Relaxed structures from a DFT study of butanal adsorbed on TiN(111), with a full layer of O in the places of the next N

They can include metastable forms and reference structures, such as a clean host or a free molecule. Learned potentials proposed many of the starting structures, and made any amorphous part.

A slab (C4H8N36O25Ti48), relaxed in r2SCAN+rVV10 with the first 48 atoms held:
121
Lattice="10.3475 0 0 -5.1737 8.9612 0 0 0 30" pbc="T T F"
O 1.725 0 5
O 6.898 0 5
O -0.862 1.494 5
O 4.311 1.494 5
O 1.725 2.987 5
O 6.898 2.987 5
O -0.862 4.481 5
O 4.311 4.481 5
O -3.449 5.974 5
O 1.725 5.974 5
O -0.862 7.468 5
O 4.311 7.468 5
Ti 3.449 0 5.95
Ti 8.623 0 5.95
Ti 0.862 1.494 5.95
Ti 6.036 1.494 5.95
Ti -1.725 2.987 5.95
Ti 3.449 2.987 5.95
Ti 0.862 4.481 5.95
Ti 6.036 4.481 5.95
Ti -1.725 5.974 5.95
Ti 3.449 5.974 5.95
Ti -4.311 7.468 5.95
Ti 0.862 7.468 5.95
N 0 0 7.17
N 5.174 0 7.17
N 2.587 1.494 7.17
N 7.761 1.494 7.17
N 0 2.987 7.17
N 5.174 2.987 7.17
N -2.587 4.481 7.17
N 2.587 4.481 7.17
N 0 5.974 7.17
N 5.174 5.974 7.17
N -2.587 7.468 7.17
N 2.587 7.468 7.17
Ti 1.725 0 8.389
Ti 6.898 0 8.389
Ti -0.862 1.494 8.389
Ti 4.311 1.494 8.389
Ti 1.725 2.987 8.389
Ti 6.898 2.987 8.389
Ti -0.862 4.481 8.389
Ti 4.311 4.481 8.389
Ti -3.449 5.974 8.389
Ti 1.725 5.974 8.389
Ti -0.862 7.468 8.389
Ti 4.311 7.468 8.389
N 8.63 0.002 9.614
N 0.861 1.487 9.616
N 6.037 1.496 9.617
N -1.717 2.977 9.596
N 3.457 3 9.595
N 0.863 4.482 9.616
N 6.036 4.488 9.614
N -1.727 5.981 9.613
N 3.456 5.977 9.614
N -4.309 7.469 9.606
N 0.849 7.469 9.595
N -1.73 8.958 9.616
Ti 2.607 1.533 10.781
Ti 7.783 1.497 10.832
Ti -0.009 2.969 10.824
Ti 5.164 3.012 10.825
Ti -2.564 4.448 10.783
Ti 2.612 4.485 10.824
Ti -0.01 5.996 10.831
Ti 2.547 7.47 10.78
Ti -0.012 8.946 10.824
Ti 5.202 6.022 10.879
Ti -2.634 7.471 10.878
Ti -5.145 8.92 10.876
N 1.751 0.045 12.022
N -3.421 5.935 12.02
N 4.26 7.472 12.015
N -0.864 1.501 12.058
N 4.311 1.506 12.055
N 1.736 2.991 12.054
N 6.909 2.985 12.059
N -0.862 4.472 12.06
N 4.311 4.479 12.056
N 1.718 5.981 12.053
N -0.857 7.471 12.058
N 1.718 8.96 12.057
Ti 3.415 0.005 13.212
Ti 0.884 1.464 13.213
Ti 6.06 4.519 13.205
Ti -1.757 5.984 13.215
Ti 3.472 6.013 13.201
Ti 3.48 8.934 13.21
Ti 6.05 1.504 13.339
Ti 0.865 4.495 13.324
Ti -1.717 3.011 13.37
Ti 3.449 2.986 13.368
Ti 0.874 7.485 13.351
O 5.188 0.008 14.224
O 2.588 1.5 14.241
O 7.755 1.504 14.227
O 0 2.999 14.227
O 5.165 2.977 14.229
O 2.582 4.469 14.227
O 7.759 4.482 14.243
O 0.017 5.975 14.223
O 2.586 7.467 14.246
O 10.333 0.017 14.368
O 5.159 5.963 14.361
O -2.543 7.471 14.383
Ti -4.296 7.467 14.851
H 1.405 5.889 16.378
H 3.824 5.133 16.499
H 3.352 7.543 16.465
O 5.944 7.422 16.796
H 1.582 4.296 17.101
C 1.807 5.355 17.239
C 3.308 5.566 17.359
C 3.641 7.085 17.417
C 5.07 7.278 17.686
H 1.287 5.707 18.133
H 3.059 7.536 18.227
H 3.696 5.071 18.255
H 5.44 7.231 18.716

A slab (C4H8N36O25Ti48), relaxed in r2SCAN+rVV10 with the first 48 atoms held:
121
Lattice="10.3475 0 0 -5.1737 8.9612 0 0 0 30" pbc="T T F"
O 1.725 0 5
O 6.898 0 5
O -0.862 1.494 5
O 4.311 1.494 5
O 1.725 2.987 5
O 6.898 2.987 5
O -0.862 4.481 5
O 4.311 4.481 5
O -3.449 5.974 5
O 1.725 5.974 5
O -0.862 7.468 5
O 4.311 7.468 5
Ti 3.449 0 5.95
Ti 8.623 0 5.95
Ti 0.862 1.494 5.95
Ti 6.036 1.494 5.95
Ti -1.725 2.987 5.95
Ti 3.449 2.987 5.95
Ti 0.862 4.481 5.95
Ti 6.036 4.481 5.95
Ti -1.725 5.974 5.95
Ti 3.449 5.974 5.95
Ti -4.311 7.468 5.95
Ti 0.862 7.468 5.95
N 0 0 7.17
N 5.174 0 7.17
N 2.587 1.494 7.17
N 7.761 1.494 7.17
N 0 2.987 7.17
N 5.174 2.987 7.17
N -2.587 4.481 7.17
N 2.587 4.481 7.17
N 0 5.974 7.17
N 5.174 5.974 7.17
N -2.587 7.468 7.17
N 2.587 7.468 7.17
Ti 1.725 0 8.389
Ti 6.898 0 8.389
Ti -0.862 1.494 8.389
Ti 4.311 1.494 8.389
Ti 1.725 2.987 8.389
Ti 6.898 2.987 8.389
Ti -0.862 4.481 8.389
Ti 4.311 4.481 8.389
Ti -3.449 5.974 8.389
Ti 1.725 5.974 8.389
Ti -0.862 7.468 8.389
Ti 4.311 7.468 8.389
N 8.63 0.001 9.613
N 0.862 1.487 9.615
N 6.037 1.496 9.617
N -1.717 2.977 9.596
N 3.457 3 9.596
N 0.863 4.483 9.617
N 6.035 4.487 9.615
N -1.728 5.98 9.614
N 3.456 5.976 9.614
N -4.309 7.469 9.606
N 0.848 7.468 9.595
N -1.73 8.957 9.616
Ti 2.608 1.531 10.781
Ti 7.783 1.496 10.83
Ti -0.009 2.968 10.824
Ti 5.164 3.01 10.827
Ti -2.565 4.447 10.783
Ti 2.61 4.484 10.827
Ti -0.011 5.995 10.832
Ti 2.547 7.469 10.777
Ti -0.012 8.944 10.824
Ti 5.202 6.022 10.879
Ti -2.634 7.471 10.88
Ti -5.144 8.921 10.874
N 1.751 0.044 12.023
N -3.42 5.933 12.021
N 4.26 7.471 12.013
N -0.863 1.501 12.056
N 4.31 1.506 12.057
N 1.736 2.992 12.056
N 6.909 2.985 12.059
N -0.861 4.472 12.061
N 4.311 4.478 12.058
N 1.718 5.98 12.054
N -0.858 7.469 12.059
N 1.717 8.96 12.054
Ti 3.416 0.005 13.214
Ti 0.886 1.468 13.207
Ti 6.057 4.522 13.211
Ti -1.76 5.987 13.219
Ti 3.473 6.014 13.204
Ti 3.477 8.933 13.201
Ti 6.05 1.503 13.337
Ti 0.863 4.497 13.334
Ti 0.875 7.481 13.342
Ti -1.72 3.01 13.366
Ti 3.449 2.988 13.374
O 5.19 0.006 14.226
O 2.588 1.499 14.242
O 7.757 1.499 14.229
O -0.002 2.997 14.225
O 5.167 2.974 14.228
O 2.579 4.472 14.232
O 7.758 4.479 14.244
O 0.017 5.973 14.227
O 2.59 7.471 14.239
O 10.329 0.021 14.367
O 5.16 5.964 14.356
O -2.548 7.469 14.389
Ti -4.304 7.476 14.854
H 1.088 7.937 16.443
H 2.959 6.207 16.494
H 3.566 8.588 16.477
O 5.881 7.423 16.794
H 0.583 6.394 17.124
C 1.238 7.253 17.279
C 2.69 6.807 17.366
C 3.634 8.042 17.421
C 5.013 7.612 17.682
H 0.928 7.764 18.194
H 3.303 8.691 18.238
H 2.847 6.185 18.252
H 5.318 7.371 18.706

A slab (C4H8N36O25Ti48), relaxed in r2SCAN+rVV10 with the first 48 atoms held:
121
Lattice="10.3475 0 0 -5.1737 8.9612 0 0 0 30" pbc="T T F"
O 1.725 0 5
O 6.898 0 5
O -0.862 1.494 5
O 4.311 1.494 5
O 1.725 2.987 5
O 6.898 2.987 5
O -0.862 4.481 5
O 4.311 4.481 5
O -3.449 5.974 5
O 1.725 5.974 5
O -0.862 7.468 5
O 4.311 7.468 5
Ti 3.449 0 5.95
Ti 8.623 0 5.95
Ti 0.862 1.494 5.95
Ti 6.036 1.494 5.95
Ti -1.725 2.987 5.95
Ti 3.449 2.987 5.95
Ti 0.862 4.481 5.95
Ti 6.036 4.481 5.95
Ti -1.725 5.974 5.95
Ti 3.449 5.974 5.95
Ti -4.311 7.468 5.95
Ti 0.862 7.468 5.95
N 0 0 7.17
N 5.174 0 7.17
N 2.587 1.494 7.17
N 7.761 1.494 7.17
N 0 2.987 7.17
N 5.174 2.987 7.17
N -2.587 4.481 7.17
N 2.587 4.481 7.17
N 0 5.974 7.17
N 5.174 5.974 7.17
N -2.587 7.468 7.17
N 2.587 7.468 7.17
Ti 1.725 0 8.389
Ti 6.898 0 8.389
Ti -0.862 1.494 8.389
Ti 4.311 1.494 8.389
Ti 1.725 2.987 8.389
Ti 6.898 2.987 8.389
Ti -0.862 4.481 8.389
Ti 4.311 4.481 8.389
Ti -3.449 5.974 8.389
Ti 1.725 5.974 8.389
Ti -0.862 7.468 8.389
Ti 4.311 7.468 8.389
N 8.63 0 9.614
N 0.862 1.487 9.615
N 6.038 1.495 9.617
N -1.717 2.975 9.595
N 3.456 3 9.596
N 0.864 4.482 9.617
N 6.034 4.488 9.614
N -1.727 5.981 9.613
N 3.455 5.977 9.615
N -4.312 7.47 9.606
N 0.85 7.469 9.596
N -1.73 8.958 9.615
Ti 2.609 1.531 10.782
Ti 7.784 1.494 10.832
Ti -0.008 2.968 10.824
Ti 5.165 3.009 10.826
Ti -2.566 4.447 10.777
Ti 2.612 4.484 10.827
Ti -0.009 5.995 10.83
Ti 2.547 7.47 10.783
Ti -0.012 8.944 10.824
Ti 5.201 6.022 10.879
Ti -2.636 7.473 10.874
Ti -5.147 8.923 10.879
N 1.75 0.045 12.023
N -3.421 5.932 12.013
N 4.261 7.472 12.021
N -0.863 1.498 12.059
N 4.31 1.506 12.055
N 1.736 2.992 12.057
N 6.907 2.984 12.054
N -0.859 4.473 12.054
N 4.31 4.479 12.058
N 1.717 5.982 12.059
N -0.855 7.47 12.056
N 1.717 8.958 12.061
Ti 3.415 0.008 13.208
Ti 0.883 1.467 13.214
Ti 6.059 4.521 13.204
Ti -1.762 5.984 13.202
Ti 3.475 6.014 13.211
Ti 3.478 8.937 13.219
Ti 6.05 1.502 13.333
Ti -1.719 3.005 13.342
Ti 0.864 4.497 13.338
Ti 3.45 2.987 13.374
Ti 0.88 7.484 13.366
O 5.183 0.004 14.225
O 2.591 1.497 14.242
O 7.752 1.507 14.226
O -0.004 3.004 14.226
O 5.17 2.976 14.232
O -2.586 4.484 14.239
O 2.579 4.468 14.228
O 0.007 5.974 14.229
O 2.587 7.465 14.244
O -0.018 0.035 14.389
O 5.172 5.958 14.356
O -2.559 7.462 14.367
Ti -4.307 7.478 14.855
H -1.513 3.35 16.448
H 6.419 4.162 16.474
H -2.137 5.841 16.478
O 6.073 7.309 16.794
H 7.717 2.166 17.117
C 8.154 3.153 17.277
C 7.066 4.213 17.353
C -2.653 5.634 17.419
C -3.694 6.635 17.681
H -1.606 3.127 18.198
H 6.433 4.049 18.231
H -1.929 5.651 18.239
H 6.291 6.78 18.704

A slab (C4H8N36O25Ti48), relaxed in r2SCAN+rVV10 with the first 48 atoms held:
121
Lattice="10.3475 0 0 -5.1737 8.9612 0 0 0 30" pbc="T T F"
O 1.725 0 5
O 6.898 0 5
O -0.862 1.494 5
O 4.311 1.494 5
O 1.725 2.987 5
O 6.898 2.987 5
O -0.862 4.481 5
O 4.311 4.481 5
O -3.449 5.974 5
O 1.725 5.974 5
O -0.862 7.468 5
O 4.311 7.468 5
Ti 3.449 0 5.95
Ti 8.623 0 5.95
Ti 0.862 1.494 5.95
Ti 6.036 1.494 5.95
Ti -1.725 2.987 5.95
Ti 3.449 2.987 5.95
Ti 0.862 4.481 5.95
Ti 6.036 4.481 5.95
Ti -1.725 5.974 5.95
Ti 3.449 5.974 5.95
Ti -4.311 7.468 5.95
Ti 0.862 7.468 5.95
N 0 0 7.17
N 5.174 0 7.17
N 2.587 1.494 7.17
N 7.761 1.494 7.17
N 0 2.987 7.17
N 5.174 2.987 7.17
N -2.587 4.481 7.17
N 2.587 4.481 7.17
N 0 5.974 7.17
N 5.174 5.974 7.17
N -2.587 7.468 7.17
N 2.587 7.468 7.17
Ti 1.725 0 8.389
Ti 6.898 0 8.389
Ti -0.862 1.494 8.389
Ti 4.311 1.494 8.389
Ti 1.725 2.987 8.389
Ti 6.898 2.987 8.389
Ti -0.862 4.481 8.389
Ti 4.311 4.481 8.389
Ti -3.449 5.974 8.389
Ti 1.725 5.974 8.389
Ti -0.862 7.468 8.389
Ti 4.311 7.468 8.389
N 8.624 0.004 9.613
N 0.871 1.483 9.602
N 6.046 1.511 9.599
N -1.725 2.997 9.612
N 3.451 2.991 9.613
N 0.857 4.489 9.611
N 6.046 4.487 9.611
N -1.723 5.975 9.606
N 3.434 5.976 9.6
N -4.302 7.47 9.612
N 0.854 7.463 9.612
N -1.727 8.954 9.614
Ti 5.194 0.041 10.762
Ti 2.592 1.483 10.817
Ti 7.763 1.521 10.823
Ti 0.021 2.96 10.769
Ti 5.195 3.006 10.816
Ti 2.569 4.495 10.825
Ti 5.137 5.982 10.762
Ti 2.568 7.465 10.815
Ti -5.16 8.957 10.819
Ti -2.561 4.524 10.88
Ti -0.043 5.979 10.876
Ti -2.558 7.432 10.869
N 6.901 0.011 12.047
N 4.319 1.498 12.048
N -0.831 4.434 12.015
N 6.831 5.976 12.004
N -0.825 7.53 12.005
N -0.854 1.495 12.057
N 1.725 2.982 12.057
N 6.898 2.992 12.057
N 4.304 4.484 12.05
N 1.728 5.979 12.055
N 4.308 7.468 12.05
N -3.445 8.96 12.059
Ti -1.716 3.063 13.239
Ti 0.803 4.524 13.241
Ti 6.098 4.527 13.241
Ti 0.804 7.447 13.235
Ti 0.859 1.531 13.326
Ti 6.032 1.487 13.32
Ti 3.471 5.991 13.317
Ti -4.219 7.424 13.259
Ti -1.717 8.87 13.264
Ti 8.641 0.01 13.383
Ti 3.45 2.997 13.385
O 5.169 0.004 14.226
O 10.34 0.007 14.205
O 2.594 1.507 14.206
O 7.759 1.473 14.206
O -0.003 2.997 14.234
O 5.154 2.976 14.207
O 2.606 4.475 14.206
O 5.18 5.979 14.223
O 2.61 7.485 14.205
O 7.704 4.431 14.346
O 0.075 6.004 14.339
O -2.587 7.474 14.287
Ti -1.665 5.885 15.131
H 5.704 7.536 16.262
H 2.294 0.259 16.75
O -1.341 5.406 16.857
C -2.02 6.598 17.025
H 0.72 0.879 17.228
H -1.372 7.438 17.296
C -4.315 7.678 17.294
C 1.462 0.108 17.442
H 6.517 5.573 17.438
C -3.369 6.537 17.679
H 5.133 7.599 17.911
H 1.835 0.275 18.456
H -3.225 6.538 18.77

A slab (C4H8N36O25Ti48), relaxed in r2SCAN+rVV10 with the first 48 atoms held:
121
Lattice="10.3475 0 0 -5.1737 8.9612 0 0 0 30" pbc="T T F"
O 1.725 0 5
O 6.898 0 5
O -0.862 1.494 5
O 4.311 1.494 5
O 1.725 2.987 5
O 6.898 2.987 5
O -0.862 4.481 5
O 4.311 4.481 5
O -3.449 5.974 5
O 1.725 5.974 5
O -0.862 7.468 5
O 4.311 7.468 5
Ti 3.449 0 5.95
Ti 8.623 0 5.95
Ti 0.862 1.494 5.95
Ti 6.036 1.494 5.95
Ti -1.725 2.987 5.95
Ti 3.449 2.987 5.95
Ti 0.862 4.481 5.95
Ti 6.036 4.481 5.95
Ti -1.725 5.974 5.95
Ti 3.449 5.974 5.95
Ti -4.311 7.468 5.95
Ti 0.862 7.468 5.95
N 0 0 7.17
N 5.174 0 7.17
N 2.587 1.494 7.17
N 7.761 1.494 7.17
N 0 2.987 7.17
N 5.174 2.987 7.17
N -2.587 4.481 7.17
N 2.587 4.481 7.17
N 0 5.974 7.17
N 5.174 5.974 7.17
N -2.587 7.468 7.17
N 2.587 7.468 7.17
Ti 1.725 0 8.389
Ti 6.898 0 8.389
Ti -0.862 1.494 8.389
Ti 4.311 1.494 8.389
Ti 1.725 2.987 8.389
Ti 6.898 2.987 8.389
Ti -0.862 4.481 8.389
Ti 4.311 4.481 8.389
Ti -3.449 5.974 8.389
Ti 1.725 5.974 8.389
Ti -0.862 7.468 8.389
Ti 4.311 7.468 8.389
N 3.45 0.001 9.61
N 8.624 0.002 9.61
N 0.863 1.495 9.61
N 6.036 1.495 9.608
N -1.724 2.989 9.61
N 3.448 2.989 9.609
N 0.863 4.482 9.611
N 6.036 4.482 9.61
N -1.723 5.975 9.609
N 3.45 5.976 9.607
N -4.31 7.469 9.609
N 0.863 7.469 9.607
Ti 0.005 0.002 10.819
Ti 5.177 0.002 10.821
Ti 2.588 1.497 10.821
Ti 7.76 1.498 10.816
Ti 0.001 2.987 10.821
Ti 5.173 2.988 10.816
Ti -2.585 4.484 10.82
Ti 2.591 4.486 10.818
Ti 0 5.979 10.819
Ti 5.173 5.979 10.822
Ti -2.585 7.467 10.819
Ti 2.587 7.468 10.819
N 1.723 0.006 12.062
N 6.898 0.002 12.052
N -0.858 1.5 12.06
N 4.311 1.497 12.057
N 1.725 2.987 12.062
N 6.903 2.99 12.057
N -0.863 4.481 12.061
N 4.312 4.483 12.058
N -3.447 5.977 12.059
N 1.727 5.976 12.058
N -0.862 7.469 12.059
N 4.314 7.467 12.056
Ti 3.459 0.009 13.294
Ti 8.628 0.008 13.274
Ti 0.869 1.501 13.337
Ti 6.038 1.505 13.291
Ti -1.72 2.998 13.326
Ti 3.458 3.002 13.303
Ti 0.873 4.5 13.299
Ti 6.039 4.495 13.295
Ti -1.717 5.99 13.307
Ti 3.455 5.991 13.308
Ti -4.304 7.478 13.299
Ti 0.869 7.481 13.296
O 0 -0.001 14.226
O 5.178 0.004 14.232
O 2.587 1.496 14.23
O 7.756 1.492 14.216
O 0.002 2.991 14.219
O 5.175 2.987 14.225
O -2.587 4.479 14.229
O 2.588 4.483 14.229
O 0.001 5.976 14.228
O 5.173 5.975 14.231
O -2.587 7.468 14.23
O 2.587 7.472 14.234
H 6.791 2.636 16.403
H 6.759 0.079 16.456
H 4.59 1.395 16.586
O 9.337 1.738 16.861
H 3.979 8.695 16.924
C 8.674 0.738 16.994
C 7.197 0.711 17.242
C 6.524 2.071 17.3
C 5.011 1.959 17.422
H 4.539 2.943 17.427
H 6.936 2.64 18.138
H 7.037 0.138 18.166
H 4.723 1.445 18.343

A slab (C4H8N36O25Ti48), relaxed in rev-vdW-DF2 with the first 48 atoms held:
121
Lattice="10.362 0 0 -5.181 8.9737 0 0 0 30.042" pbc="T T F"
O 1.727 0 5.007
O 6.908 0 5.007
O -0.863 1.496 5.007
O 4.317 1.496 5.007
O 1.727 2.991 5.007
O 6.908 2.991 5.007
O -0.863 4.487 5.007
O 4.317 4.487 5.007
O -3.454 5.982 5.007
O 1.727 5.982 5.007
O -0.863 7.479 5.007
O 4.317 7.479 5.007
Ti 3.454 0 5.958
Ti 8.635 0 5.958
Ti 0.863 1.496 5.958
Ti 6.045 1.496 5.958
Ti -1.727 2.991 5.958
Ti 3.454 2.991 5.958
Ti 0.863 4.487 5.958
Ti 6.045 4.487 5.958
Ti -1.727 5.982 5.958
Ti 3.454 5.982 5.958
Ti -4.317 7.479 5.958
Ti 0.863 7.479 5.958
N 0 0 7.18
N 5.181 0 7.18
N 2.591 1.496 7.18
N 7.772 1.496 7.18
N 0 2.991 7.18
N 5.181 2.991 7.18
N -2.591 4.487 7.18
N 2.591 4.487 7.18
N 0 5.982 7.18
N 5.181 5.982 7.18
N -2.591 7.479 7.18
N 2.591 7.479 7.18
Ti 1.727 0 8.401
Ti 6.908 0 8.401
Ti -0.863 1.496 8.401
Ti 4.317 1.496 8.401
Ti 1.727 2.991 8.401
Ti 6.908 2.991 8.401
Ti -0.863 4.487 8.401
Ti 4.317 4.487 8.401
Ti -3.454 5.982 8.401
Ti 1.727 5.982 8.401
Ti -0.863 7.479 8.401
Ti 4.317 7.479 8.401
N 8.642 0.002 9.627
N 0.862 1.49 9.628
N 6.045 1.498 9.63
N -1.72 2.981 9.609
N 3.462 3.004 9.608
N 0.864 4.489 9.629
N 6.044 4.494 9.627
N -1.73 5.989 9.626
N 3.461 5.986 9.626
N -4.315 7.48 9.619
N 0.85 7.48 9.608
N -1.732 8.97 9.628
Ti 2.61 1.533 10.798
Ti 7.791 1.499 10.847
Ti -0.009 2.975 10.84
Ti 5.172 3.014 10.84
Ti -2.568 4.456 10.8
Ti 2.613 4.491 10.839
Ti -0.009 6.003 10.846
Ti 2.552 7.48 10.796
Ti -0.011 8.96 10.84
Ti 5.207 6.028 10.89
Ti -2.635 7.481 10.89
Ti -5.154 8.936 10.886
N 1.752 0.041 12.039
N -3.428 5.946 12.037
N 4.27 7.482 12.032
N -0.865 1.502 12.073
N 4.318 1.506 12.071
N 1.737 2.995 12.069
N 6.917 2.989 12.074
N -0.864 4.479 12.075
N 4.317 4.485 12.07
N 1.721 5.99 12.068
N -0.859 7.481 12.073
N 1.721 8.973 12.072
Ti 3.418 0.005 13.232
Ti 0.886 1.468 13.23
Ti 6.07 4.524 13.223
Ti -1.76 5.99 13.234
Ti 3.474 6.022 13.218
Ti 3.481 8.945 13.228
Ti 0.865 4.499 13.339
Ti 6.057 1.505 13.357
Ti -1.719 3.011 13.384
Ti 3.453 2.992 13.381
Ti 0.872 7.493 13.366
O 5.194 0.006 14.252
O 2.591 1.5 14.266
O 7.767 1.504 14.254
O -0.001 3.001 14.254
O 5.173 2.983 14.256
O 2.587 4.478 14.253
O 7.769 4.488 14.269
O 0.016 5.983 14.252
O 2.592 7.477 14.271
O 10.349 0.015 14.392
O 5.167 5.973 14.386
O -2.551 7.481 14.411
Ti -4.307 7.477 14.901
H 1.358 5.809 16.48
H 3.309 7.502 16.52
H 3.804 5.085 16.583
O 5.922 7.437 16.853
H 1.572 4.222 17.239
C 1.785 5.295 17.352
C 3.29 5.528 17.449
C 3.611 7.055 17.482
C 5.042 7.278 17.748
H 1.268 5.658 18.253
H 3.023 7.516 18.294
H 3.697 5.046 18.353
H 5.415 7.25 18.786

A slab (C4H8N36O25Ti48), relaxed in vdW-DF2 with the first 48 atoms held:
121
Lattice="10.6041 0 0 -5.3021 9.1834 0 0 0 30.744" pbc="T T F"
O 1.768 0 5.124
O 7.069 0 5.124
O -0.883 1.531 5.124
O 4.418 1.531 5.124
O 1.768 3.061 5.124
O 7.069 3.061 5.124
O -0.883 4.592 5.124
O 4.418 4.592 5.124
O -3.535 6.122 5.124
O 1.768 6.122 5.124
O -0.883 7.653 5.124
O 4.418 7.653 5.124
Ti 3.534 0 6.098
Ti 8.837 0 6.098
Ti 0.883 1.531 6.098
Ti 6.186 1.531 6.098
Ti -1.768 3.061 6.098
Ti 3.534 3.061 6.098
Ti 0.883 4.592 6.098
Ti 6.186 4.592 6.098
Ti -1.768 6.122 6.098
Ti 3.534 6.122 6.098
Ti -4.418 7.653 6.098
Ti 0.883 7.653 6.098
N 0 0 7.348
N 5.302 0 7.348
N 2.651 1.531 7.348
N 7.953 1.531 7.348
N 0 3.061 7.348
N 5.302 3.061 7.348
N -2.651 4.592 7.348
N 2.651 4.592 7.348
N 0 6.122 7.348
N 5.302 6.122 7.348
N -2.651 7.653 7.348
N 2.651 7.653 7.348
Ti 1.768 0 8.597
Ti 7.069 0 8.597
Ti -0.883 1.531 8.597
Ti 4.418 1.531 8.597
Ti 1.768 3.061 8.597
Ti 7.069 3.061 8.597
Ti -0.883 4.592 8.597
Ti 4.418 4.592 8.597
Ti -3.535 6.122 8.597
Ti 1.768 6.122 8.597
Ti -0.883 7.653 8.597
Ti 4.418 7.653 8.597
N -1.76 3.051 9.828
N 3.542 3.073 9.826
N -4.416 7.654 9.836
N 0.869 7.655 9.827
N 8.841 0.001 9.851
N 0.883 1.527 9.852
N 6.186 1.532 9.857
N 0.883 4.593 9.857
N 6.186 4.596 9.851
N -1.769 6.126 9.85
N 3.539 6.125 9.85
N -1.771 9.181 9.852
Ti 7.983 1.542 11.101
Ti 2.679 1.585 11.056
Ti -0.021 3.037 11.094
Ti 5.28 3.089 11.093
Ti -2.622 4.544 11.057
Ti 2.684 4.587 11.091
Ti -0.009 6.156 11.1
Ti 2.594 7.654 11.052
Ti -5.265 9.126 11.149
Ti -0.013 9.156 11.094
Ti 5.34 6.187 11.15
Ti -2.718 7.655 11.153
N 1.8 0.055 12.302
N 1.782 3.063 12.348
N 4.419 4.592 12.349
N -3.501 6.072 12.301
N 1.76 6.134 12.346
N 4.355 7.657 12.294
N -0.884 1.535 12.354
N 4.414 1.545 12.351
N 7.083 3.061 12.352
N -0.889 4.579 12.356
N -0.881 7.655 12.355
N 1.759 9.175 12.353
Ti 0.897 1.485 13.527
Ti 6.202 4.643 13.519
Ti -1.81 6.145 13.531
Ti 3.571 6.162 13.514
Ti -1.814 9.173 13.529
Ti 3.579 9.154 13.525
Ti 6.197 1.542 13.626
Ti 0.887 4.605 13.612
Ti -1.763 3.087 13.789
Ti 3.528 3.051 13.783
Ti 0.899 7.67 13.769
O 2.653 1.541 14.586
O 7.952 1.552 14.564
O -0.012 3.073 14.567
O 5.283 3.053 14.566
O 2.652 4.573 14.565
O 7.953 4.587 14.587
O 0.025 6.133 14.562
O 2.646 7.651 14.589
O 0.02 9.181 14.564
O 5.302 6.139 14.695
O -2.641 7.655 14.729
O 5.303 9.172 14.701
Ti -4.409 7.65 15.286
H 1.443 5.966 16.855
H 3.892 5.256 16.959
H 3.398 7.686 16.981
O 6.024 7.603 17.26
H 1.652 4.374 17.579
C 1.86 5.437 17.713
C 3.377 5.671 17.828
C 3.707 7.209 17.916
C 5.152 7.438 18.173
H 1.342 5.78 18.613
H 3.771 5.166 18.715
H 3.13 7.639 18.742
H 5.531 7.414 19.197
